Relaxed surfaces of Te2AgTl (P4/nmm)

Miller indices refer to the conventional cell with roughly a = 4.4 Å, c = 12.2 Å. A slab's termination, or an adsorbate's site, needn't be the most stable one. Unless it was free, the lattice is the bulk crystal's, which may come from another functional.

A (001) slab with O added as an adsorbate (4 Ag, 1 O, 8 Te and 4 Tl atoms), relaxed in RPBE with the first 10 atoms held:
17
Lattice="4.4638 4.4638 0 -4.4638 4.4638 0 0 0 24.6252" pbc="T T F"
Tl -1.116 3.348 6.238
Tl 3.348 3.348 6.238
Te 1.116 1.116 7.5
Te 1.116 5.58 7.5
Ag -1.116 1.116 9.47
Ag -3.348 3.348 9.47
Ag 1.116 3.348 9.47
Ag -1.116 5.58 9.47
Te -1.116 3.348 11.361
Te 3.348 3.348 11.361
Tl 1.052 1.244 12.893
Tl 1.209 5.487 13.094
Te 1.167 3.138 16.015
Te 3.285 5.512 16.146
Te -1.058 5.233 16.177
Te -3.03 3.071 17.166
O -0.083 6.129 17.648

A (001) slab with O added as an adsorbate (4 Ag, 1 O, 8 Te and 4 Tl atoms), relaxed in RPBE with the first 10 atoms held:
17
Lattice="4.4638 4.4638 0 -4.4638 4.4638 0 0 0 24.6252" pbc="T T F"
Tl -1.116 3.348 6.238
Tl 3.348 3.348 6.238
Te 1.116 1.116 7.5
Te 1.116 5.58 7.5
Ag -1.116 1.116 9.47
Ag -3.348 3.348 9.47
Ag 1.116 3.348 9.47
Ag -1.116 5.58 9.47
Te -1.116 3.348 11.361
Te 3.348 3.348 11.361
Tl 1.028 1.175 12.952
Tl 1.203 5.639 12.952
Te -1.116 4.512 15.656
Te 1.175 2.914 16.422
Te 3.348 5.178 16.358
Te 1.057 7.378 16.422
O -1.116 6.009 16.884

A (001) slab with O added as an adsorbate (4 Ag, 1 O, 8 Te and 4 Tl atoms), relaxed in RPBE with the first 12 atoms held:
17
Lattice="4.4638 4.4638 0 -4.4638 4.4638 0 0 0 24.6252" pbc="T T F"
Te -1.116 1.116 6.02
Te -3.348 3.348 6.02
Te 1.116 3.348 6.02
Te -1.116 5.58 6.02
Tl 1.116 1.116 9.136
Tl 1.116 5.58 9.136
Te -1.116 3.348 10.765
Te 3.348 3.348 10.765
Ag -1.116 1.116 12.655
Ag -3.348 3.348 12.655
Ag 1.116 3.348 12.655
Ag -1.116 5.58 12.655
Te 1.049 1.116 14.536
Te 1.013 5.58 14.622
O 0.066 1.116 16.294
Tl -1.304 3.222 16.348
Tl 3.159 3.473 16.348

A (001) slab (4 Ag, 8 Te and 4 Tl atoms), relaxed in RPBE with the first 10 atoms held:
16
Lattice="4.4638 4.4638 0 -4.4638 4.4638 0 0 0 24.6252" pbc="T T F"
Tl -1.116 3.348 6.238
Tl 3.348 3.348 6.238
Te 1.116 1.116 7.5
Te 1.116 5.58 7.5
Ag -1.116 1.116 9.47
Ag -3.348 3.348 9.47
Ag 1.116 3.348 9.47
Ag -1.116 5.58 9.47
Te -1.116 3.348 11.361
Te 3.348 3.348 11.361
Tl 1.147 1.171 12.97
Tl 1.149 5.527 12.964
Te -1.222 1.239 16.189
Te 0.968 3.325 16.153
Te -1.222 5.41 16.191
Te -3.1 3.324 16.764
